Relaxed structures from a DFT study of a Si dangling bond (backed by three C) near the interface of Al2O3 on 4H-SiC(0001)

They can include metastable forms and reference structures, such as a clean host or a free molecule. Learned potentials proposed many of the starting structures, and made any amorphous part.

A reaction's end (Al50C75H5O81Si75, net moment 1 μB), relaxed in r2SCAN:
286
Lattice="11.0974 0 0 -0.4268 11.0892 0 0.2194 0.2714 24.2736" pbc="T T T"
C 8.164 0.783 0.115
C 10.313 3.066 0.213
C 7.301 3.733 0.205
C 4.268 4.425 0.167
C 6.471 6.643 0.216
C 0.424 8.194 0.199
C 5.572 9.615 0.171
C 0.044 0.076 0.286
C 5.161 1.504 0.306
C 3.416 7.499 0.271
C 8.664 8.9 0.253
C 2.574 10.463 0.278
C 2.2 2.322 0.369
C 1.279 5.222 0.368
C 9.447 5.966 0.418
Si 6.471 0.252 0.796
Si 8.593 2.507 0.783
Si 5.595 3.257 0.833
Si 4.726 6.176 0.758
Si 6.878 8.387 0.783
Si 8.986 10.669 0.848
Si 0.445 1.827 0.876
Si 7.717 5.436 0.894
Si 1.69 7.002 0.859
Si 3.91 9.194 0.893
Si 0.86 9.883 0.876
Si 3.478 1.059 0.974
Si 2.625 4.042 0.993
Si 10.692 4.727 1.043
Si 9.901 7.686 0.98
C 6.457 0.286 2.717
C 8.588 2.511 2.718
C 5.591 3.258 2.741
C 4.724 6.214 2.698
C 6.894 8.427 2.705
C 9.011 10.656 2.748
C 3.461 1.048 2.818
C 0.48 1.793 2.771
C 2.606 4.014 2.839
C 7.721 5.46 2.781
C 1.738 6.956 2.767
C 9.87 7.695 2.834
C 3.879 9.193 2.768
C 0.902 9.914 2.769
C 10.706 4.73 2.874
Si 1.745 0.547 3.411
Si 9.857 1.292 3.387
Si 6.881 2.018 3.357
Si 3.902 2.779 3.427
Si 8.985 4.224 3.425
Si 6.007 4.985 3.38
Si 3.036 5.749 3.408
Si 8.149 7.193 3.399
Si 5.174 7.937 3.351
Si 2.175 8.681 3.404
Si 10.288 9.43 3.411
Si 7.305 10.151 3.369
Si 4.333 10.9 3.405
Si 0.899 3.501 3.453
Si 0.049 6.467 3.454
C 1.751 0.547 5.3
C 9.861 1.293 5.288
C 6.873 2.022 5.268
C 3.893 2.77 5.31
C 0.903 3.502 5.329
C 8.998 4.237 5.312
C 6.011 4.989 5.28
C 3.036 5.734 5.302
C 0.049 6.463 5.33
C 8.149 7.202 5.293
C 5.168 7.94 5.263
C 2.18 8.679 5.298
C 10.29 9.431 5.299
C 7.301 10.154 5.272
C 4.318 10.899 5.293
Si 6.452 0.297 5.907
Si 3.462 1.04 5.92
Si 0.472 1.776 5.932
Si 8.572 2.514 5.922
Si 5.605 3.263 5.914
Si 2.613 4.005 5.933
Si 10.711 4.734 5.941
Si 7.72 5.479 5.919
Si 4.743 6.223 5.919
Si 1.756 6.957 5.94
Si 9.858 7.702 5.923
Si 6.87 8.434 5.912
Si 3.891 9.171 5.916
Si 0.901 9.91 5.926
Si 9.004 10.657 5.913
C 6.442 0.295 7.794
C 3.461 1.043 7.804
C 0.477 1.774 7.816
C 8.568 2.517 7.811
C 5.608 3.268 7.802
C 2.613 4.001 7.818
C 10.713 4.734 7.823
C 7.731 5.485 7.801
C 4.745 6.223 7.809
C 1.756 6.949 7.824
C 9.86 7.705 7.8
C 6.867 8.435 7.802
C 3.886 9.174 7.812
C 0.905 9.903 7.811
C 9.003 10.658 7.799
Si 8.136 0.788 8.436
Si 5.173 1.539 8.422
Si 2.189 2.274 8.444
Si 10.28 3 8.436
Si 4.324 4.495 8.437
Si 9.435 5.986 8.442
Si 0.47 8.176 8.448
Si 8.574 8.931 8.435
Si 2.607 10.412 8.448
Si 10.719 11.131 8.433
Si 7.309 3.776 8.452
Si 1.327 5.223 8.456
Si 6.455 6.708 8.452
Si 3.462 7.449 8.451
Si 5.593 9.662 8.454
C 8.115 0.783 10.332
C 5.173 1.552 10.295
C 10.268 2.987 10.318
C 4.324 4.489 10.333
C 9.453 6.002 10.314
C 6.462 6.703 10.34
C 0.479 8.164 10.343
C 8.57 8.939 10.313
C 10.723 11.118 10.317
C 2.195 2.281 10.355
C 7.319 3.798 10.368
C 1.325 5.206 10.361
C 3.452 7.444 10.351
C 5.582 9.655 10.361
C 2.605 10.425 10.354
Si 0.472 1.762 10.903
Si 8.55 2.504 10.897
Si 5.618 3.268 10.92
Si 2.62 4.004 10.946
Si 10.687 4.729 10.942
Si 4.76 6.22 10.946
Si 8.992 10.657 10.907
Si 6.4 0.295 10.978
Si 3.485 1.067 10.958
Si 7.783 5.542 11.034
Si 1.748 6.921 10.964
Si 9.854 7.724 10.96
Si 6.871 8.424 10.99
Si 3.873 9.166 10.954
Si 0.902 9.883 10.951
H 0.502 1.715 12.378
H 4.728 6.195 12.439
O 10.584 4.676 12.526
O 9.067 10.739 12.542
O 6.175 0.346 12.61
O 3.629 1.158 12.637
O 8.427 2.445 12.559
O 5.606 3.202 12.592
O 2.768 4.02 12.628
O 1.827 6.874 12.629
O 9.744 7.901 12.615
O 6.919 8.293 12.591
O 3.749 9.261 12.606
O 0.88 9.686 12.597
O 8.003 5.703 12.667
Al 4.241 10.831 13.472
Al 4.012 2.916 13.56
Al 8.118 7.432 13.557
Al 9.561 1.06 13.745
Al 9.351 4.125 13.656
Al 1.991 8.489 13.679
Al 10.159 9.446 13.689
Al 6.9 2.373 13.753
Al 2.54 5.432 13.927
O 10.321 2.635 14.128
H 5.294 7.842 14.321
O 10.481 11.136 14.402
O 7.959 1.038 14.604
O 5.143 1.975 14.637
O 7.735 3.779 14.589
O 8.69 8.921 14.615
O 2.707 10.149 14.595
O 3.929 4.411 14.724
O 2.848 7.091 14.734
O 0.456 8.761 14.773
O 2.033 1.701 14.875
Al 1.093 11.077 14.869
O 1.257 4.565 14.959
O 9.758 5.244 15.047
Al 0.699 2.818 15.051
O 5.138 10.498 15.142
O 7.625 6.827 15.237
Al 7.936 5.143 15.727
Al 6.686 11.193 15.78
Al 0.129 5.505 15.979
Al 3.816 9.622 16.061
Al 4.74 1.381 16.238
Al 8.138 8.393 16.218
Al 4.437 4.407 16.411
Al 2.828 7.173 16.493
O 10.946 2.4 16.626
O 0.963 6.9 16.64
Al 0.362 8.627 16.6
O 0.578 10.691 16.61
O 6.229 4.396 16.754
O 4.513 8.012 16.841
O 2.299 8.896 16.843
O 6.397 1.39 16.895
O 7.357 10.02 16.897
O 3.461 11.132 17.022
O 4.051 2.784 17.126
O 9.693 8.469 17.149
O 8.882 5.071 17.314
O 3.247 5.541 17.263
Al 0.223 0.955 17.558
O 0.339 4.708 17.634
Al 6.842 2.958 17.689
Al 10.03 3.577 17.747
O 7.281 7.449 17.712
Al 1.911 10.455 17.85
O 8.521 2.633 18.086
Al 5.62 7.782 18.211
O 1.836 1.114 18.371
Al 1.872 5.176 18.409
Al 8.635 6.483 18.356
O 9.646 11.228 18.536
Al 3.276 2.123 18.567
O 0.572 9.077 18.613
Al 7.115 10.317 18.682
O 5.537 9.487 18.888
Al 9.891 9.08 18.975
O 10.628 2.617 19.225
O 2.378 3.565 19.197
O 2.684 10.01 19.348
Al 9.141 1.467 19.396
O 6.153 3.462 19.353
O 9.817 7.242 19.416
O 4.595 1.192 19.468
O 5.351 6.461 19.515
O 7.362 0.816 19.551
O 8.177 9.3 19.608
O 1.687 6.443 19.676
Al 4.299 10.474 19.667
O 8.126 5.511 19.761
Al 1.775 8.425 19.825
Al 6.466 5.117 19.94
Al 1.011 2.837 20.101
Al 5.916 2.047 20.447
O 3.377 8.136 20.595
Al 9.428 6.286 20.917
O 10.199 9.703 20.94
O 1.514 1.366 21.032
Al 4.417 6.895 21.059
O 9.614 1.165 21.195
O 0.674 4.18 21.177
Al 1.5 5.814 21.421
Al 8.511 9.185 21.403
O 4.508 10.332 21.431
Al 11.151 0.263 21.481
O 1.36 9.09 21.513
O 4.42 2.556 21.598
O 3.416 5.471 21.595
O 11.018 6.844 21.729
O 8.278 7.395 21.708
O 7.201 2.34 21.785
O 6.44 5.145 21.779
O 5.724 7.882 21.849
O 9.246 4.688 22.008
Al 3.019 9.334 22.033
O 7.265 10.361 21.962
Al 2.98 1.44 22.117
Al 8.257 0.944 22.375
Al 7.653 3.956 22.513
Al -0.01 8.522 22.523
Al 5.749 9.601 22.48
Al 3.933 4.063 22.608
Al 6.878 6.785 22.563
Al 10.841 4.196 22.725
O 2.748 10.96 23.026
O 0.382 0.352 23.135
O 3.511 8.037 23.114
O 9.362 9.147 23.111
O 2.596 2.817 23.167
O 1.223 5.253 23.211
H 5.356 1.767 23.486
H 9.719 6.285 23.604

A reaction's end (Al50C75H5O81Si75, net moment 1 μB), relaxed in r2SCAN:
286
Lattice="11.0974 0 0 -0.4268 11.0892 0 0.2194 0.2714 24.2736" pbc="T T T"
C 8.165 0.782 0.113
C 10.314 3.065 0.211
C 7.302 3.732 0.202
C 4.269 4.424 0.165
C 6.472 6.641 0.213
C 0.425 8.192 0.197
C 5.572 9.613 0.169
C 0.045 0.075 0.284
C 5.162 1.502 0.304
C 3.417 7.499 0.269
C 8.664 8.899 0.251
C 2.575 10.462 0.275
C 2.201 2.322 0.366
C 1.28 5.222 0.367
C 9.447 5.965 0.416
Si 6.472 0.251 0.793
Si 8.594 2.506 0.781
Si 5.596 3.256 0.831
Si 4.727 6.175 0.755
Si 6.878 8.386 0.78
Si 8.987 10.668 0.846
Si 0.446 1.825 0.874
Si 7.718 5.435 0.891
Si 1.691 7.002 0.857
Si 3.911 9.193 0.892
Si 0.86 9.882 0.874
Si 3.479 1.058 0.972
Si 2.626 4.041 0.991
Si 10.693 4.726 1.042
Si 9.902 7.685 0.978
C 6.458 0.284 2.714
C 8.589 2.509 2.715
C 5.592 3.257 2.739
C 4.725 6.213 2.696
C 6.895 8.426 2.703
C 9.012 10.655 2.745
C 3.462 1.046 2.816
C 0.48 1.791 2.769
C 2.607 4.013 2.837
C 7.721 5.459 2.778
C 1.739 6.955 2.765
C 9.87 7.694 2.832
C 3.879 9.192 2.766
C 0.903 9.912 2.767
C 10.707 4.729 2.873
Si 5.175 7.935 3.348
Si 1.745 0.546 3.409
Si 9.858 1.291 3.385
Si 6.882 2.016 3.355
Si 3.902 2.777 3.425
Si 8.985 4.223 3.423
Si 6.007 4.984 3.378
Si 3.036 5.748 3.405
Si 8.149 7.192 3.397
Si 2.176 8.679 3.402
Si 10.288 9.429 3.409
Si 7.305 10.15 3.367
Si 4.333 10.899 3.403
Si 0.9 3.499 3.451
Si 0.05 6.466 3.452
C 1.751 0.546 5.298
C 9.861 1.292 5.286
C 6.874 2.02 5.266
C 3.894 2.768 5.308
C 0.903 3.5 5.326
C 8.998 4.236 5.31
C 6.012 4.987 5.278
C 3.036 5.733 5.299
C 0.049 6.462 5.327
C 8.149 7.2 5.291
C 5.169 7.939 5.26
C 2.181 8.678 5.296
C 10.291 9.429 5.297
C 7.302 10.153 5.269
C 4.319 10.898 5.29
Si 6.452 0.296 5.906
Si 3.462 1.039 5.919
Si 0.472 1.774 5.93
Si 8.572 2.513 5.92
Si 5.606 3.261 5.911
Si 2.613 4.003 5.93
Si 10.711 4.733 5.939
Si 7.72 5.477 5.917
Si 4.744 6.221 5.915
Si 1.757 6.955 5.937
Si 9.858 7.701 5.921
Si 6.87 8.433 5.91
Si 3.892 9.17 5.913
Si 0.902 9.909 5.924
Si 9.005 10.655 5.911
C 6.443 0.294 7.793
C 3.462 1.041 7.802
C 0.477 1.773 7.813
C 8.568 2.516 7.81
C 5.609 3.266 7.799
C 2.612 3.999 7.815
C 10.713 4.732 7.821
C 7.731 5.483 7.8
C 4.745 6.221 7.807
C 1.756 6.946 7.821
C 9.861 7.703 7.798
C 6.868 8.434 7.799
C 3.888 9.172 7.809
C 0.906 9.901 7.809
C 9.004 10.657 7.797
Si 8.137 0.786 8.434
Si 5.174 1.538 8.421
Si 2.189 2.273 8.441
Si 10.28 2.998 8.434
Si 4.324 4.492 8.432
Si 9.435 5.984 8.441
Si 6.457 6.707 8.448
Si 3.462 7.448 8.446
Si 0.471 8.175 8.446
Si 8.575 8.93 8.433
Si 2.608 10.409 8.447
Si 10.72 11.129 8.43
Si 7.308 3.775 8.452
Si 1.326 5.221 8.453
Si 5.594 9.661 8.453
C 8.116 0.781 10.331
C 5.173 1.55 10.294
C 10.267 2.986 10.316
C 4.322 4.479 10.33
C 9.453 6 10.313
C 6.469 6.706 10.339
C 3.447 7.448 10.347
C 0.479 8.162 10.34
C 8.572 8.938 10.31
C 10.725 11.116 10.314
C 2.194 2.278 10.352
C 7.316 3.797 10.371
C 1.325 5.204 10.358
C 5.583 9.654 10.361
C 2.607 10.421 10.353
Si 0.472 1.76 10.901
Si 8.55 2.503 10.896
Si 5.616 3.264 10.927
Si 2.618 4.001 10.946
Si 10.687 4.727 10.94
Si 4.758 6.218 10.926
Si 0.904 9.881 10.949
Si 8.995 10.656 10.905
Si 6.402 0.294 10.976
Si 3.484 1.063 10.954
Si 7.784 5.541 11.036
Si 1.746 6.918 10.963
Si 9.855 7.723 10.958
Si 6.875 8.427 10.993
Si 3.876 9.165 10.958
H 0.503 1.714 12.376
O 10.582 4.669 12.525
O 9.073 10.74 12.539
O 6.179 0.351 12.608
O 3.624 1.148 12.633
O 8.427 2.446 12.558
O 5.595 3.192 12.599
O 2.763 4.013 12.627
O 1.824 6.872 12.626
O 9.75 7.901 12.614
O 6.928 8.304 12.591
O 3.757 9.254 12.611
O 0.883 9.684 12.595
O 8.006 5.707 12.668
Al 4.25 10.827 13.476
Al 3.989 2.888 13.567
H 5.322 6.428 13.608
Al 8.125 7.441 13.556
Al 9.562 1.053 13.747
Al 6.896 2.362 13.748
Al 9.349 4.115 13.653
Al 1.992 8.481 13.678
Al 10.168 9.447 13.686
Al 2.534 5.419 13.93
O 10.32 2.629 14.128
H 5.45 6.656 14.307
O 10.49 11.136 14.401
O 7.958 1.032 14.601
O 5.129 1.934 14.632
O 7.729 3.774 14.587
O 8.696 8.934 14.613
O 2.711 10.147 14.596
O 3.901 4.37 14.736
O 2.839 7.083 14.732
O 0.46 8.757 14.773
O 2.041 1.705 14.864
Al 1.102 11.078 14.864
Al 0.699 2.815 15.049
O 1.249 4.562 14.959
O 9.759 5.229 15.047
O 5.157 10.446 15.127
O 7.658 6.836 15.247
Al 7.947 5.141 15.722
Al 6.682 11.179 15.771
Al 0.127 5.502 15.981
Al 3.822 9.615 16.058
Al 4.735 1.386 16.25
Al 8.153 8.398 16.218
Al 4.431 4.4 16.414
Al 2.827 7.167 16.488
O 10.953 2.394 16.626
O 0.962 6.897 16.642
Al 0.368 8.627 16.6
O 0.589 10.689 16.606
O 6.223 4.392 16.75
O 4.528 7.998 16.81
O 2.309 8.889 16.847
O 6.396 1.384 16.887
O 7.365 10.019 16.896
O 3.471 11.123 17.017
O 4.05 2.782 17.138
O 9.702 8.476 17.149
O 8.881 5.065 17.315
O 3.245 5.54 17.264
Al 0.23 0.95 17.556
O 0.338 4.706 17.634
Al 6.844 2.953 17.682
Al 10.03 3.572 17.745
O 7.287 7.45 17.712
Al 1.919 10.452 17.849
O 8.523 2.624 18.078
Al 5.622 7.776 18.196
O 1.843 1.111 18.369
Al 1.869 5.177 18.409
Al 8.635 6.478 18.356
O 9.656 11.225 18.537
Al 3.275 2.125 18.581
O 0.577 9.076 18.612
Al 7.113 10.311 18.678
O 5.534 9.48 18.878
Al 9.895 9.081 18.973
O 10.626 2.617 19.226
O 2.374 3.566 19.201
O 6.157 3.458 19.348
O 2.687 10.009 19.349
Al 9.143 1.461 19.392
O 9.817 7.24 19.413
O 7.362 0.811 19.548
O 4.597 1.188 19.469
O 5.352 6.457 19.506
O 8.18 9.3 19.606
O 1.686 6.443 19.676
Al 4.303 10.47 19.665
O 8.127 5.508 19.76
Al 1.776 8.424 19.824
Al 6.467 5.113 19.935
Al 1.006 2.839 20.104
Al 5.92 2.043 20.444
O 3.38 8.134 20.592
Al 9.429 6.285 20.915
O 10.201 9.699 20.939
O 1.514 1.366 21.03
Al 4.42 6.892 21.051
O 9.614 1.16 21.193
O 0.671 4.182 21.177
Al 1.501 5.814 21.421
Al 8.512 9.183 21.401
O 4.512 10.329 21.429
Al 11.152 0.261 21.479
O 1.363 9.088 21.512
O 4.421 2.555 21.594
O 3.417 5.47 21.592
O 11.017 6.843 21.728
O 8.278 7.394 21.706
O 7.202 2.337 21.783
O 6.439 5.142 21.774
O 5.725 7.878 21.844
O 9.245 4.688 22.007
Al 3.022 9.332 22.031
O 7.266 10.358 21.961
Al 2.981 1.44 22.115
Al 8.258 0.941 22.373
Al 7.653 3.954 22.51
Al -0.009 8.521 22.521
Al 5.751 9.597 22.478
Al 3.935 4.063 22.606
Al 6.879 6.782 22.56
Al 10.839 4.198 22.726
O 2.75 10.959 23.023
O 0.384 0.35 23.132
O 3.513 8.037 23.114
O 9.363 9.146 23.109
O 2.597 2.817 23.164
O 1.224 5.253 23.211
H 5.356 1.765 23.483
H 9.719 6.285 23.602

A reaction's end (Al50C75H5O81Si75, net moment 1 μB), relaxed in r2SCAN:
286
Lattice="11.0974 0 0 -0.4268 11.0892 0 0.2194 0.2714 24.2736" pbc="T T T"
C 8.166 0.782 0.115
C 10.315 3.065 0.212
C 7.303 3.732 0.205
C 4.269 4.424 0.167
C 6.473 6.641 0.215
C 0.426 8.193 0.198
C 5.573 9.614 0.17
C 0.046 0.075 0.286
C 5.162 1.502 0.306
C 3.417 7.499 0.269
C 8.665 8.899 0.252
C 2.576 10.462 0.278
C 2.201 2.322 0.369
C 1.28 5.221 0.368
C 9.448 5.965 0.417
Si 6.473 0.251 0.795
Si 8.594 2.506 0.783
Si 5.596 3.256 0.833
Si 4.728 6.175 0.756
Si 6.879 8.386 0.782
Si 8.988 10.668 0.848
Si 0.446 1.825 0.876
Si 7.719 5.435 0.894
Si 1.691 7.002 0.858
Si 3.912 9.193 0.892
Si 0.861 9.882 0.876
Si 3.479 1.058 0.974
Si 2.626 4.041 0.993
Si 10.693 4.726 1.043
Si 9.902 7.684 0.979
C 6.458 0.283 2.716
C 8.589 2.508 2.717
C 5.591 3.256 2.74
C 4.724 6.212 2.697
C 6.895 8.425 2.704
C 9.012 10.654 2.747
C 3.462 1.045 2.818
C 0.48 1.79 2.771
C 2.607 4.012 2.839
C 7.721 5.458 2.78
C 1.739 6.954 2.766
C 9.87 7.693 2.833
C 3.879 9.191 2.767
C 0.903 9.912 2.768
C 10.706 4.728 2.874
Si 1.745 0.545 3.41
Si 9.858 1.29 3.386
Si 6.881 2.015 3.357
Si 3.902 2.776 3.427
Si 8.985 4.222 3.425
Si 6.007 4.983 3.38
Si 3.036 5.747 3.407
Si 8.149 7.191 3.399
Si 5.175 7.934 3.35
Si 2.176 8.678 3.403
Si 10.288 9.427 3.41
Si 7.305 10.149 3.369
Si 4.333 10.897 3.404
Si 0.899 3.498 3.453
Si 0.049 6.465 3.453
C 1.75 0.544 5.299
C 9.86 1.29 5.287
C 6.873 2.018 5.268
C 3.893 2.766 5.309
C 0.902 3.498 5.328
C 8.997 4.234 5.311
C 6.011 4.985 5.28
C 3.035 5.731 5.301
C 0.048 6.46 5.329
C 8.149 7.199 5.292
C 5.168 7.937 5.263
C 2.18 8.676 5.297
C 10.29 9.427 5.298
C 7.301 10.15 5.271
C 4.318 10.895 5.292
Si 6.451 0.293 5.907
Si 3.461 1.037 5.919
Si 0.471 1.772 5.931
Si 8.571 2.511 5.921
Si 5.604 3.259 5.914
Si 2.612 4.001 5.932
Si 10.71 4.731 5.94
Si 7.719 5.475 5.919
Si 4.743 6.219 5.919
Si 1.756 6.954 5.939
Si 9.857 7.699 5.923
Si 6.869 8.43 5.913
Si 3.891 9.167 5.916
Si 0.901 9.907 5.926
Si 9.004 10.653 5.913
C 6.441 0.29 7.794
C 3.46 1.038 7.802
C 0.475 1.77 7.814
C 8.567 2.512 7.811
C 5.606 3.263 7.801
C 2.611 3.997 7.817
C 10.712 4.729 7.821
C 7.729 5.481 7.802
C 4.744 6.218 7.81
C 1.755 6.944 7.823
C 9.859 7.701 7.8
C 6.866 8.43 7.803
C 3.885 9.168 7.812
C 0.904 9.899 7.81
C 9.001 10.653 7.798
Si 8.136 0.783 8.435
Si 5.172 1.534 8.421
Si 2.187 2.27 8.441
Si 10.278 2.996 8.434
Si 4.323 4.49 8.438
Si 9.434 5.981 8.441
Si 0.469 8.172 8.447
Si 8.572 8.926 8.436
Si 2.606 10.406 8.447
Si 10.718 11.126 8.431
Si 7.307 3.771 8.453
Si 1.325 5.219 8.454
Si 6.454 6.703 8.454
Si 3.461 7.444 8.452
Si 5.591 9.656 8.456
C 8.114 0.776 10.33
C 5.171 1.546 10.292
C 10.265 2.982 10.316
C 4.322 4.483 10.334
C 9.45 5.997 10.312
C 6.46 6.698 10.342
C 0.477 8.159 10.342
C 8.567 8.933 10.315
C 10.721 11.112 10.315
C 2.192 2.275 10.351
C 7.315 3.791 10.37
C 1.323 5.201 10.358
C 3.45 7.438 10.352
C 5.58 9.649 10.364
C 2.605 10.418 10.352
Si 0.47 1.757 10.901
Si 8.548 2.497 10.895
Si 5.613 3.262 10.924
Si 2.617 3.998 10.944
Si 10.685 4.724 10.94
Si 4.757 6.213 10.948
Si 0.901 9.878 10.947
Si 8.991 10.651 10.908
Si 6.399 0.291 10.975
Si 3.482 1.06 10.952
Si 7.781 5.535 11.032
Si 1.746 6.915 10.965
Si 9.852 7.718 10.959
Si 6.868 8.418 10.998
Si 3.871 9.16 10.958
H 0.5 1.711 12.376
H 4.723 6.185 12.44
O 10.581 4.672 12.524
O 9.066 10.733 12.543
O 6.177 0.346 12.607
O 3.623 1.148 12.63
O 8.426 2.433 12.556
O 5.595 3.188 12.596
O 2.758 4.011 12.624
O 1.826 6.869 12.63
O 9.744 7.896 12.614
O 6.907 8.28 12.599
O 3.747 9.252 12.612
O 0.882 9.684 12.593
O 8.004 5.697 12.666
Al 4.248 10.829 13.478
Al 3.986 2.883 13.561
Al 8.115 7.426 13.555
Al 9.56 1.059 13.745
Al 6.898 2.36 13.745
Al 9.346 4.127 13.654
Al 2.006 8.495 13.671
Al 10.165 9.443 13.688
Al 2.539 5.427 13.922
O 10.317 2.637 14.128
O 10.483 11.136 14.4
O 7.957 1.03 14.602
O 5.132 1.932 14.627
O 7.732 3.773 14.581
O 8.698 8.903 14.616
O 2.712 10.162 14.593
O 3.907 4.371 14.721
O 2.873 7.096 14.724
O 0.468 8.77 14.773
O 2.037 1.714 14.854
Al 1.097 11.084 14.863
Al 0.699 2.827 15.043
O 1.249 4.576 14.952
O 9.751 5.252 15.042
O 5.162 10.437 15.119
O 7.603 6.819 15.237
H 5.336 6.263 15.503
Al 7.934 5.128 15.736
Al 6.679 11.177 15.77
Al 0.124 5.513 15.979
Al 3.821 9.636 16.058
Al 8.143 8.393 16.223
Al 4.739 1.418 16.253
Al 4.478 4.462 16.394
Al 2.835 7.181 16.485
O 10.958 2.408 16.623
O 0.969 6.908 16.628
Al 0.371 8.635 16.6
O 0.589 10.706 16.61
O 6.277 4.371 16.763
O 4.526 8.035 16.833
O 2.309 8.905 16.841
O 6.401 1.378 16.891
O 7.366 10.019 16.896
O 3.473 11.148 17.009
O 4.076 2.824 17.135
O 9.7 8.47 17.149
O 8.907 5.079 17.314
O 3.253 5.56 17.267
Al 0.237 0.97 17.564
O 0.353 4.715 17.633
Al 6.856 2.933 17.704
Al 10.044 3.583 17.748
O 7.288 7.449 17.712
Al 1.924 10.47 17.845
O 8.539 2.632 18.087
Al 5.627 7.789 18.209
O 1.856 1.132 18.366
Al 1.883 5.186 18.408
Al 8.648 6.488 18.356
O 9.665 11.228 18.539
Al 3.293 2.15 18.569
O 0.58 9.082 18.609
Al 7.121 10.321 18.679
O 5.544 9.492 18.89
Al 9.899 9.09 18.974
O 10.647 2.612 19.219
O 2.389 3.58 19.206
O 2.691 10.019 19.343
Al 9.155 1.466 19.396
O 6.165 3.461 19.359
O 9.824 7.25 19.42
O 7.372 0.821 19.545
O 4.605 1.2 19.466
O 5.358 6.463 19.511
O 8.184 9.306 19.606
O 1.691 6.451 19.678
Al 4.306 10.481 19.667
O 8.135 5.514 19.758
Al 1.782 8.431 19.82
Al 6.475 5.12 19.937
Al 1.023 2.841 20.102
Al 5.918 2.052 20.455
O 3.388 8.144 20.588
Al 9.433 6.29 20.918
O 10.204 9.706 20.941
O 1.52 1.367 21.032
Al 4.421 6.898 21.054
O 9.62 1.169 21.196
O 0.676 4.183 21.176
Al 1.502 5.818 21.421
Al 8.516 9.187 21.401
O 4.513 10.339 21.432
Al 11.157 0.267 21.481
O 1.366 9.089 21.51
O 4.422 2.558 21.599
O 3.419 5.475 21.594
O 11.02 6.845 21.732
O 8.28 7.398 21.706
O 7.204 2.339 21.789
O 6.445 5.147 21.776
O 5.727 7.884 21.848
O 9.248 4.689 22.008
Al 3.025 9.335 22.032
O 7.27 10.364 21.96
Al 2.984 1.441 22.119
Al 8.262 0.945 22.376
Al 7.656 3.958 22.513
Al -0.006 8.524 22.521
Al 5.754 9.603 22.478
Al 3.933 4.067 22.609
Al 6.881 6.787 22.561
Al 10.843 4.196 22.724
O 2.751 10.959 23.027
O 0.386 0.35 23.135
O 3.512 8.037 23.113
O 9.365 9.148 23.11
O 2.597 2.817 23.167
O 1.226 5.251 23.211
H 5.356 1.765 23.486
H 9.72 6.284 23.604
